Relaxed structures: P-4m2 Si3Ge(112) [diamond structure (110)] on P-4m2 InGaP2(112) [zincblende (110)]

1 cell of Si3Ge(112) on 1 of InGaP2(112), with [1-10] along [1-10]; the film is strained by +3.5% and +3.0% in the plane and −1.5% along its normal. The learned potential PET-MAD placed the film on the substrate, for up to three pairs of terminations. DFT then relaxed up to 6 Å on each side of the interface, with the rest of the substrate held and the rest of the film rigid, and the same atoms of each slab alone.

The strained slab of P-4m2 Si3Ge(112) [diamond structure (110)] alone (Ge12H4Si36), relaxed in r2SCAN+rVV10:
52
Lattice="5.6352 0 0 0 8.0219 0 0 0 35.84" pbc="T T F"
Ge 1.553 -0.001 6.748
Si 1.718 3.969 6.991
Si 2.706 6.026 7.526
Si 2.762 1.947 7.556
Si 0.269 3.96 8.84
Si 0.345 0 8.878
Si 4.619 1.957 8.908
Ge 4.62 6.014 8.869
Si 3.075 1.955 10.769
Ge 1.702 3.99 10.776
Si 3.084 6.011 10.793
Si 1.708 7.988 10.797
Ge 4.545 1.978 12.704
Si 0.274 4.02 12.713
Si 4.514 5.987 12.705
Si 0.272 7.956 12.695
Si 3.092 2.024 14.623
Si 1.696 3.991 14.615
Si 3.089 5.96 14.605
Ge 1.727 8.003 14.614
Si 0.274 0.028 16.533
Si 4.514 1.995 16.525
Si 0.272 3.963 16.515
Ge 4.545 6.007 16.524
Si 3.089 1.967 18.425
Ge 1.727 4.011 18.433
Si 3.092 6.054 18.443
Si 1.696 8.021 18.435
Ge 4.545 2.015 20.343
Si 4.514 6.025 20.345
Si 0.272 7.993 20.335
Si 0.274 4.058 20.353
Si 3.089 5.997 22.245
Ge 1.727 0.019 22.253
Si 3.092 2.061 22.263
Si 1.696 4.029 22.254
Si 0.273 4.005 24.146
Si 0.271 0.05 24.175
Si 4.522 2.031 24.156
Ge 4.534 6.035 24.167
Si 3.086 2.007 26.045
Si 1.717 0.03 26.056
Ge 1.714 4.031 26.078
Si 3.07 6.065 26.081
Si 0.265 0.009 27.91
Ge 4.559 2.02 27.926
Si 0.214 4.061 27.944
Si 4.553 6.062 27.914
H 1.065 0.005 29.174
H 3.716 1.999 29.215
H 1.021 4.065 29.203
H 3.767 6.089 29.185
